Relaxed structures: amorphous La61Si20Hf14Ta5 oxide

A learned potential made each cell by melting and quenching, and DFT then relaxed it at 0 K.

A cell of the glass, with its volume free (Hf5La22O62Si7Ta2), relaxed in r2SCAN+rVV10:
98
Lattice="11.3696 0 0 0 11.3696 0 0 0 11.3696" pbc="T T T"
La 3.399 7.801 0.178
O 9.646 10.466 0.219
O 0.388 3.247 0.279
O 0.859 9.785 0.416
O 9.262 2.431 0.774
O 4.87 6.122 0.958
O 3.284 10.882 0.964
La 2.757 1.986 1.336
O 1.942 5.863 1.308
Si 10.964 10.439 1.265
O 11.304 0.619 1.505
Hf 6.81 6.669 1.524
La 6.955 2.186 1.673
O 7.52 4.571 1.713
O 6.361 8.634 1.744
O 8.801 7.024 1.897
La 11.157 6.967 1.993
Hf 10.824 2.61 2.127
O 4.709 2.807 2.193
O 10.668 9.411 2.45
O 10.519 4.623 2.646
O 3.127 8.29 2.83
O 1.302 2.699 2.903
La 4.78 10.05 2.923
O 7.728 0.298 2.963
La 3.797 5.895 3.084
La 8.315 9.257 3.142
O 6.166 6.209 3.47
O 9.92 2.112 3.869
La 8.403 4.928 3.864
O 7.353 2.798 4.009
O 0.773 6.906 4.053
O 4.82 0.493 4.399
O 6.301 9.354 4.45
Ta 8.437 1.086 4.546
O 3.144 4.277 4.499
La 0.918 4.366 4.559
O 8.668 7.238 4.644
La 4.977 2.837 4.666
Hf 2.178 8.296 4.729
O 8.963 10.678 5.066
O 3.299 9.949 5.284
O 3.45 7.031 5.396
La 6.35 7.486 5.534
O 7.157 1.22 6.016
O 0.548 0.113 6.077
O 6.106 4.623 6.059
Ta 4.347 11.252 6.213
O 9.451 4.642 6.288
La 10.22 7.341 6.276
O 0.476 2.942 6.432
O 1.031 8.509 6.377
O 4.006 1.765 6.489
O 9.635 1.492 6.607
O 0.647 5.689 6.635
Si 11.27 1.414 6.722
O 8.149 8.285 7.179
O 5.718 10.415 7.254
La 8.137 10.731 7.303
La 7.88 3.098 7.364
Si 5.438 5.119 7.454
O 5.224 6.74 7.556
Hf 10.927 4.367 7.744
La 2.511 6.458 7.762
O 4.027 4.452 7.91
O 3.248 11.179 7.876
La 1.117 10.192 7.981
O 0.424 1.326 8.306
La 2.843 2.304 8.474
O 6.583 4.827 8.586
O 9.999 6.166 8.603
O 1.207 4.384 8.948
O 7.673 1.239 8.982
O 0.692 7.815 9.003
O 10.151 10.501 9.028
O 9.698 3.395 9.081
La 7.101 7.46 9.126
O 5.079 1.917 9.268
La 5.036 10.488 9.609
Si 10.809 7.094 9.677
O 7.716 9.756 9.723
Si 6.51 1.703 10.024
O 2.986 6.103 10.102
O 5.162 8.319 10.106
O 2.743 9.679 10.065
Si 9.266 9.731 10.159
La 10.558 1.461 10.286
O 9.688 8.147 10.282
La 5.074 4.626 10.542
O 1.698 0.72 10.57
O 6.932 3.111 10.74
O 3.077 3.429 10.88
O 7.227 6.12 10.949
O 11.163 6.111 10.946
Hf 1.563 4.796 10.955
O 6.216 0.616 11.204
La 8.969 4.601 11.207
Si 2.135 10.669 11.191

A cell of the glass, with its volume free (Hf5La22O62Si7Ta2), relaxed in r2SCAN+rVV10:
98
Lattice="11.3566 0 0 0 11.3566 0 0 0 11.3566" pbc="T T T"
O 4.623 4.318 0.381
Hf 6.592 8.398 0.361
O 2.111 2.835 0.642
O 7.181 10.555 0.589
O 7.149 4.142 0.684
O 9.593 5.015 0.749
O 10.72 1.893 0.862
La 0.435 4.372 0.896
O 11.338 8.689 0.914
La 1.591 0.703 0.969
O 4.118 0.037 1.079
La 6.447 1.458 1.051
Si 1.557 8.962 1.064
O 2.331 7.508 1.266
O 8.498 8.412 1.376
O 9.687 10.937 2.221
O 8.36 2.015 2.313
O 2.645 5.182 2.278
O 6.13 8.713 2.422
O 1.89 9.886 2.364
Hf 7.796 10.121 2.496
Hf 4.58 4.469 2.615
O 5.402 2.706 2.679
Si 2.327 6.714 2.729
La 8.265 4.321 2.816
Ta 10.104 1.448 2.915
La 10.277 8.102 3.041
O 0.72 1.215 3.074
O 10.543 3.408 3.09
La 4.307 9.959 3.129
O 6.07 5.55 3.252
O 6.483 0.011 3.407
O 0.827 6.551 3.359
O 3.308 7.425 3.793
O 9.305 6.159 4.187
O 8.36 9.138 4.188
La 1.16 3.959 4.397
O 3.763 3.958 4.404
O 9.856 0.921 4.719
O 3.619 0.197 4.801
La 6.571 7.443 4.807
La 5.118 2.099 4.944
O 7.727 3.154 4.949
O 11.322 9.031 4.889
La 1.134 11.129 4.935
O 5.298 9.468 5.41
Si 9.67 5.674 5.701
La 7.384 10.763 5.726
O 1.263 2.14 5.791
La 1.577 7.515 5.77
O 10.47 4.282 5.901
O 1.73 5.215 6.219
O 8.103 5.475 6.314
Si 7.61 3.875 6.382
O 2.392 9.508 6.365
O 10.491 6.792 6.551
O 5.596 6.749 6.734
Hf 4.082 10.548 6.663
O 5.641 0.571 6.799
O 6.065 3.654 6.807
La 4.074 5.095 6.769
O 7.74 8.549 6.821
La 10.256 1.827 6.949
La 9.937 9.15 6.932
O 11.278 11.098 6.984
Si 2.186 2.109 7.149
O 3.632 2.815 7.157
O 2.539 0.539 7.32
O 8.426 0.396 7.514
O 8.464 3.235 7.622
O 1.76 7.246 8.247
O 1.25 2.808 8.29
La 0.253 5.31 8.341
La 7.226 6.888 8.432
La 6.809 1.761 8.494
O 3.992 10.055 8.705
La 1.326 10.363 8.735
O 10.73 9.063 9.031
O 4.034 5.252 9.083
O 9.249 5.697 9.203
O 6.692 4.382 9.672
La 3.083 3.275 9.992
La 3.099 7.045 10.043
O 7.677 8.537 10.037
O 10.779 0.472 10.066
O 10.555 3.299 10.062
O 2.671 0.648 10.158
O 5.435 0.885 10.2
O 1.53 5.206 10.362
Hf 8.746 4.292 10.471
Ta 4.176 10.856 10.532
O 8.492 2.009 10.56
Si 10.139 1.812 10.693
La 9.56 9.671 10.869
Si 6.013 4.866 11.096
O 6.041 6.497 11.117
O 4.803 9.055 11.071
O 2.145 9.618 11.05

A cell of the glass, with its volume free (Hf5La22O62Si7Ta2), relaxed in r2SCAN+rVV10:
98
Lattice="11.3126 0 0 0 11.3126 0 0 0 11.3126" pbc="T T T"
O 2.137 10.675 0.238
Si 3.391 4.051 0.706
Ta 6.987 10.382 0.729
La 1.065 6.508 0.815
O 8.737 2.738 0.909
Si 8.998 1.121 1.127
La 10.776 9.78 1.051
Hf 0.657 2.458 1.171
O 6.748 6.812 1.202
O 4.207 2.757 1.317
O 0.03 4.31 1.25
O 8.497 9.289 1.492
O 3.55 7.494 1.627
O 5.452 9.724 1.558
O 10.424 0.972 1.934
O 7.741 0.62 2.041
La 6.365 2.638 2.067
O 2.732 4.751 2.066
O 1.116 8.524 2.12
La 3.035 9.753 2.362
O 1.719 1.265 2.538
O 10.11 6.781 2.56
La 9.671 4.554 2.997
Hf 4.009 6.17 3.068
La 7.801 7.679 3.147
O 5.098 1.272 3.71
O 11.194 2.884 3.775
O 4.847 4.348 3.762
La 3.053 2.719 3.891
O 7.472 3.435 3.855
O 5.688 6.839 3.939
Hf 11.237 0.758 3.967
O 0.694 10.209 4.215
La 0.468 7.612 4.336
O 2.795 6.844 4.394
O 4.043 10.207 4.513
O 8.169 5.768 4.637
O 9.478 0.464 4.817
O 7.275 9.073 4.792
Si 4.751 0.317 4.997
O 11.033 5.359 4.983
Hf 6.281 4.996 5.095
O 0.858 1.386 5.619
O 3.535 1.138 5.733
La 7.752 1.927 5.704
La 5.319 8.466 5.73
Hf 0.152 3.364 5.82
O 2.102 3.932 5.789
O 9.867 7.644 5.824
O 6.005 0.093 6.004
O 9.433 3.735 6.113
Ta 9.478 5.784 6.23
La 8.899 9.867 6.243
O 5.065 6.04 6.389
La 1.711 10.407 6.423
O 6.322 3.575 6.514
O 1.44 8.047 6.576
La 2.829 6.046 6.954
O 7.754 6.149 7.162
O 3.955 9.829 7.4
O 10.947 10.275 7.402
O 6.79 8.7 7.582
O 8.229 0.362 7.681
La 2.785 2.308 7.663
O 0.336 2.817 7.808
O 10.607 5.696 7.751
Si 7.479 7.372 8.235
O 3.522 4.308 8.308
La 11.269 7.952 8.622
La 6.191 11.039 8.596
La 5.708 4.346 8.744
O 3.911 7.484 8.752
O 8.918 7.897 8.78
Si 3.631 9.055 8.786
La 10.196 0.866 8.924
O 4.773 1.702 8.903
O 2.018 0.539 9.15
O 2.023 9.27 9.172
O 8.863 2.871 9.439
O 6.683 6.615 9.442
La 11.185 4.236 9.628
O 1.095 6.158 9.871
O 4.405 9.843 9.973
Si 1.533 10.596 10.039
O 11.265 10.375 10.132
O 7.016 9.284 10.533
O 11.198 1.986 10.8
Si 8.309 3.574 10.773
La 3.929 1.035 10.893
O 6.716 3.672 10.914
O 9.141 4.963 10.931
O 6.153 0.571 11.148
La 8.543 7.225 11.125
La 5.07 7.503 11.1
O 10.767 7.908 11.119
O 8.944 0.158 11.155
O 2.214 3.191 11.237
O 4.2 5.14 11.189

A cell of the glass, with its volume free (Hf5La23O63Si8Ta), relaxed in r2SCAN+rVV10:
100
Lattice="11.3531 0 0 0 11.3531 0 0 0 11.3531" pbc="T T T"
O 7.111 6.173 0.141
O 2.209 5.768 0.243
O 3.569 3.175 0.316
O 10.315 6.113 0.669
O 4.748 7.318 0.73
La 7.442 3.946 0.923
La 1.615 1.033 1.027
O 0.827 3.195 1.01
La 5.411 10.265 1.032
Si 8.061 0.99 1.155
O 10.556 8.958 1.28
O 9.307 2.041 1.379
La 8.593 7.718 1.534
O 6.737 1.778 1.729
La 1.151 7.396 1.662
O 8.065 10.829 1.715
Hf 2.357 4.362 1.765
O 1.574 10.08 2.064
O 3.563 0.365 2.326
O 6.699 8.63 2.562
O 3.951 9.153 2.599
O 0.71 5.228 2.788
O 5.97 4.65 2.885
O 3.008 5.988 2.859
Si 2.927 10.325 2.932
La 10.616 3.33 3.04
O 8.574 4.756 3.033
O 0.483 1.151 3.221
O 2.889 3.004 3.167
La 4.94 7.152 3.31
La 5.119 2.166 3.351
La 11.066 10.025 3.575
Hf 7.632 10.107 3.698
O 5.98 11.266 3.737
Si 7.215 4.867 3.931
O 9.088 8.446 3.872
O 1.359 7.881 3.979
O 9.224 11.194 4.274
O 2.566 10.543 4.52
Hf 1.765 5.826 4.617
O 7.067 6.311 4.653
La 1.893 1.671 4.915
O 7.052 3.578 4.958
O 0.79 4.058 5.109
O 9.539 2.737 5.348
O 4.239 1.642 5.426
O 3.576 5.449 5.418
O 4.078 8.435 5.367
O 7.079 9.435 5.518
Hf 8.347 7.628 5.783
Hf 2.056 8.805 5.824
La 5.103 10.7 5.781
Si 8.041 2.764 6.007
O 0.285 9.799 5.969
O 7.351 1.333 6.318
O 1.374 6.935 6.34
O 9.789 6.359 6.389
La 9.611 11.291 6.542
La 3.962 3.604 6.84
La 10.718 4.202 6.947
La 4.664 6.92 7.093
O 9.22 8.976 7.113
O 2.126 0.572 7.217
O 5.702 4.769 7.307
O 7.071 7.33 7.345
O 1.625 3.11 7.534
O 8.282 3.464 7.485
O 10.99 1.493 7.755
O 2.767 8.91 7.807
La 11.069 7.87 7.99
Si 1.231 1.604 8.075
O 5.669 10.823 8.158
O 8.614 0.114 8.591
O 3.286 5.649 8.596
La 6.798 1.422 8.756
La 7.192 5.27 8.846
La 7.666 9.19 8.878
O 4.025 2.523 9.048
La 3.473 11.022 9.098
O 9.223 6.523 9.218
O 0.488 6.137 9.388
O 11.052 3.754 9.463
O 5.558 7.167 9.548
O 1.47 1.432 9.687
La 2.028 4.156 9.779
O 9.874 9.152 9.998
La 10.092 1.619 10.114
La 3.017 7.533 10.093
Ta 10.267 5.411 10.29
O 6.012 3.368 10.439
O 8.806 4.093 10.422
Si 4.62 2.521 10.589
O 3.884 9.645 10.748
O 1.003 8.733 10.752
O 4.855 0.932 10.85
O 7.889 1.001 10.887
Si 6.012 7.322 11.106
Si 10.979 9.545 11.12
O 6.926 8.706 11.165
O 11.163 11.165 11.275

A cell of the glass, with its volume free (Hf5La22O62Si7Ta2), relaxed in r2SCAN+rVV10:
98
Lattice="11.4244 0 0 0 11.4244 0 0 0 11.4244" pbc="T T T"
Hf 5.646 8.836 0.008
La 8.262 6.364 0.15
O 1.601 0.992 0.183
O 5.987 2.711 0.249
Si 0.105 4.362 0.286
La 8.417 2.926 0.409
Hf 2.534 6.595 0.434
Si 2.372 2.388 0.509
O 4.072 5.414 0.722
O 3.76 8.207 0.983
O 1.183 3.407 1.15
O 8.869 10.571 1.194
O 10.53 5.026 1.374
O 9.89 7.792 1.37
O 4.853 10.431 1.351
O 7.108 8.159 1.507
O 3.45 2.138 1.706
La 0.018 11.28 1.651
O 7.547 4.631 1.839
O 9.902 1.728 1.92
O 1.409 6.694 2.042
Si 3.688 9.515 2.027
O 2.245 10.249 2.029
La 5.126 3.942 2.237
Ta 8.638 9.008 2.391
Hf 10.952 6.755 2.764
La 11.299 3.19 3.205
O 10.238 10.005 3.247
O 0.887 1.103 3.51
O 4.067 8.99 3.53
O 7.451 9.938 3.543
O 6.466 2.426 3.603
La 8.573 0.629 3.671
La 3.046 0.939 3.773
O 9.061 7.795 3.901
O 10.366 5.281 3.962
O 3.169 3.431 4.204
O 5.98 5.664 4.218
La 8.049 4.566 4.257
La 6.202 8.087 4.414
O 0.266 7.625 4.452
O 9.531 2.558 4.673
Si 6.189 2.03 5.176
La 2.538 8.005 5.162
Hf 10.451 9.189 5.171
O 7.072 0.719 5.417
O 0.772 3.553 5.399
O 4.662 1.582 5.524
Si 2.33 3.957 5.492
O 2.391 5.596 5.61
O 0.883 9.957 5.619
O 9.657 10.976 5.688
O 6.66 3.332 6.037
O 4.666 7.481 5.963
La 4.913 5.151 6.301
La 10.981 5.736 6.252
La 10.895 1.674 6.404
O 3.303 10.259 6.358
O 8.679 5.487 6.469
O 1.923 0.934 6.554
O 6.906 8.906 6.657
Si 1.788 10.736 6.759
O 2.996 3.432 6.942
O 10.119 8.105 6.851
La 7.849 11.093 7.299
Hf 4.041 1.494 7.535
O 9.022 1.596 7.625
O 10.803 3.794 7.668
O 2.674 8.043 7.697
La 4.795 9.204 7.783
O 5.56 0.106 7.96
La 8.319 3.681 8.036
O 6.22 5.509 8.042
La 7.837 7.204 7.996
O 1.09 10.394 8.19
O 0.828 6.321 8.303
O 5.169 2.667 8.68
Si 2.224 7.008 8.823
La 1.305 3.975 8.975
La 10.938 8.497 9.071
O 8.827 9.698 9.073
O 3.244 0.675 9.161
O 3.243 5.832 9.265
O 9.413 6.966 9.66
La 5.236 4.59 10.055
O 4.402 9.676 10.07
O 7.754 4.467 10.222
O 1.874 7.881 10.219
O 8.286 1.04 10.268
O 6.351 7.338 10.329
La 2.172 10.522 10.304
La 5.427 0.827 10.439
O 2.941 3.11 10.613
O 10.78 3.477 10.614
Ta 8.828 10.747 10.667
O 6.931 10.257 10.847
O 10.783 10.428 10.763
O 1.074 5.422 10.975

A cell of the glass, with its volume free (Hf5La22O64Si8Ta2), relaxed in r2SCAN+rVV10:
101
Lattice="11.476 0 0 0 11.476 0 0 0 11.476" pbc="T T T"
O 9.901 6.292 0.237
Hf 6.518 8.914 0.258
O 10.924 8.9 0.319
O 5.338 2.054 0.499
O 2.55 3.694 0.539
O 2.113 9.589 0.548
Si 0.549 10.071 0.566
O 2.426 0.971 1.024
O 2.594 6.694 0.961
O 6.125 10.885 0.988
O 4.678 8.407 1.078
O 0.138 2.352 1.443
La 0.425 5.814 1.547
La 7.857 5.626 1.677
O 8.995 1.733 1.986
Si 5.621 2.483 2.038
La 4.095 5.273 1.968
O 7.613 8.759 1.954
O 0.058 10.739 1.969
Hf 2.083 2.531 2.137
O 6.446 3.846 2.065
O 9.96 4.28 2.144
Hf 2.841 8.504 2.133
Si 10.27 2.72 2.306
La 9.777 9.038 2.632
O 4.141 2.915 2.731
O 0.964 7.884 2.764
O 5.914 6.485 3.011
O 9.42 6.713 3.002
O 1.658 4.419 3.09
O 6.07 1.376 3.168
La 6.152 10.29 3.193
O 3.603 10.008 3.262
O 3.491 7.19 3.678
O 10.673 2.31 3.866
La 0.557 0.009 4.147
O 2.265 1.686 4.074
O 8.392 10.551 4.075
Si 5.048 7.09 4.218
La 8.481 1.33 4.409
Hf 4.302 2.126 4.714
O 8.045 4.927 4.782
O 10.404 8.218 4.788
O 5.522 8.549 4.804
Ta 9.339 6.425 4.86
La 1.181 7.356 5.128
O 1.393 9.849 5.328
O 5.793 3.388 5.396
La 0.902 3.523 5.382
O 10.872 5.577 5.46
O 4.998 6.169 5.527
O 4.815 0.461 5.553
La 3.634 9.911 5.698
O 10.29 0.308 5.784
Si 7.209 4.069 5.938
O 8.292 7.483 5.994
O 3.328 2.722 6.34
O 8.143 2.776 6.328
O 1.871 5.347 6.401
La 9.549 9.598 6.528
La 6.223 7.636 7.021
O 2.838 8.09 7.057
La 4.008 4.865 7.184
O 6.912 5.057 7.186
O 0.192 7.859 7.373
O 11.35 3.351 7.451
O 5.478 10.081 7.532
O 8.014 11.325 7.681
La 9.78 1.625 7.812
La 4.757 1.336 7.961
Si 1.591 8.312 8.091
La 0.422 5.37 8.345
O 7.876 8.711 8.328
O 0.523 0.793 8.496
O 1.685 9.881 8.608
O 5.069 6.498 8.669
O 10.504 10.026 8.742
Ta 6.86 10.339 8.842
O 5.241 3.401 8.895
Si 0.399 10.787 9.085
O 2.596 4.455 9.239
O 9.484 5.759 9.226
O 1.691 7.344 9.391
O 6.192 0.544 9.636
La 6.818 5.152 9.56
O 3.32 1.59 9.812
O 9.725 1.615 10.147
La 9.458 8.172 10.089
O 5.349 9.367 10.074
Hf 3.841 3.517 10.426
La 3.794 7.323 10.411
La 0.68 2.111 10.529
O 11.239 4.346 10.622
O 7.937 10.064 10.609
Si 9.759 5.02 10.677
O 0.499 11.074 10.726
O 7.265 7.142 11.035
O 8.429 4.165 11.081
O 4.888 5.136 11.198
La 7.912 1.111 11.368
La 4.08 11.369 11.393
